Relaxed structures: Pnma BaSi2O5(100) on R-3m SmSI(0001)

1 cell of BaSi2O5(100) on 2 of SmSI(0001), with [001] along [1-210]; the film is strained by +3.1% and −0.5% in the plane and −0.7% along its normal. The learned potential PET-MAD placed the film on the substrate, for up to three pairs of terminations. DFT then relaxed up to 6 Å on each side of the interface, with the rest of the substrate held and the rest of the film rigid, and the same atoms of each slab alone.

The interface (6 Ba, 8 I, 30 O, 8 S, 12 Si and 8 Sm atoms), relaxed in r2SCAN+rVV10:
72
Lattice="4.5567 0 0 0 7.8925 0 0 0 53.76" pbc="T T F"
I 0 0.001 7.063
I 2.278 3.947 7.063
Sm 4.556 2.631 9.006
Sm 2.277 6.577 9.006
S 2.279 1.316 9.724
S 0.001 5.262 9.724
S 0 2.631 11.733
S 2.278 6.577 11.733
Sm 2.278 1.315 12.495
Sm 0 5.262 12.495
I 0 0 14.498
I 2.278 3.946 14.498
I 0 2.631 17.813
I 2.278 6.577 17.813
Sm 2.278 1.315 19.816
Sm 0 5.262 19.816
S 0 0 20.578
S 2.278 3.946 20.578
S 2.276 1.309 22.639
S 4.553 5.258 22.642
Sm 4.554 0 23.39
Sm 2.274 3.936 23.41
I 4.554 2.622 25.418
I 2.267 6.572 25.378
Ba 4.51 5.309 28.318
O 2.445 3.726 28.604
O 2.462 6.892 28.649
O 1.505 1.367 29.595
Si 1.912 2.923 29.857
Si 1.909 7.707 29.883
O 0.554 3.72 30.367
O 0.544 6.918 30.377
O 2.832 2.909 31.22
O 2.822 7.725 31.251
Si 4.161 3.73 31.703
Si 4.155 6.899 31.715
O 3.749 5.313 31.93
O 0.179 3.094 33.027
O 0.18 7.528 33.039
Ba 2.246 1.369 33.567
Ba 0.335 5.316 34.758
O 2.359 3.561 35.3
O 2.361 7.071 35.299
O 3.411 1.369 36.371
Si 2.956 2.934 36.62
Si 2.958 7.697 36.62
O 4.277 3.777 37.089
O 4.281 6.853 37.086
O 2 7.724 37.949
O 2.001 2.906 37.952
Si 0.679 3.751 38.418
Si 0.679 6.88 38.418
O 1.134 5.315 38.666
O 0.084 3.125 39.74
O 0.079 7.506 39.737
Ba 2.614 1.37 40.279
Ba 4.525 5.316 41.472
O 2.499 3.564 42.014
O 2.498 7.068 42.012
O 1.504 1.37 43.126
Si 1.912 2.953 43.342
Si 1.913 7.679 43.341
O 0.58 3.777 43.809
O 0.583 6.854 43.812
O 2.857 2.979 44.678
O 2.858 7.654 44.677
Si 4.226 3.76 45.182
Si 4.226 6.874 45.183
O 3.835 5.316 45.449
O 0.201 2.943 46.422
O 0.2 7.691 46.423
Ba 2.255 1.371 46.734

The strained slab of Pnma BaSi2O5(100) alone (6 Ba, 30 O and 12 Si atoms), relaxed in r2SCAN+rVV10:
48
Lattice="4.5567 0 0 0 7.8925 0 0 0 32" pbc="T T F"
Ba 4.492 5.305 6.802
O 2.433 3.732 7.103
O 2.435 6.878 7.103
O 1.503 1.359 8.074
Si 1.899 2.916 8.345
Si 1.9 7.695 8.345
O 0.534 3.704 8.848
O 0.536 6.906 8.849
O 2.812 2.905 9.714
O 2.813 7.706 9.713
Si 4.148 3.719 10.188
Si 4.149 6.891 10.188
O 3.748 5.305 10.415
O 0.167 3.083 11.512
O 0.168 7.526 11.512
Ba 2.236 1.358 12.042
Ba 0.325 5.305 13.234
O 2.349 3.549 13.775
O 2.351 7.06 13.774
O 3.401 1.358 14.847
Si 2.946 2.922 15.095
Si 2.948 7.685 15.095
O 4.267 3.766 15.565
O 4.271 6.842 15.562
O 1.991 2.895 16.427
O 1.99 7.713 16.425
Si 0.669 3.739 16.894
Si 0.669 6.869 16.893
O 1.124 5.304 17.142
O 0.074 3.114 18.216
O 0.069 7.495 18.213
Ba 2.604 1.359 18.755
Ba 4.515 5.305 19.947
O 2.489 3.553 20.489
O 2.487 7.057 20.488
O 1.494 1.359 21.601
Si 1.902 2.942 21.817
Si 1.903 7.668 21.817
O 0.57 3.766 22.285
O 0.573 6.843 22.287
O 2.847 2.968 23.154
O 2.848 7.643 23.153
Si 4.216 3.748 23.658
Si 4.215 6.862 23.658
O 3.825 5.305 23.924
O 0.191 2.932 24.898
O 0.19 7.68 24.899
Ba 2.245 1.36 25.209
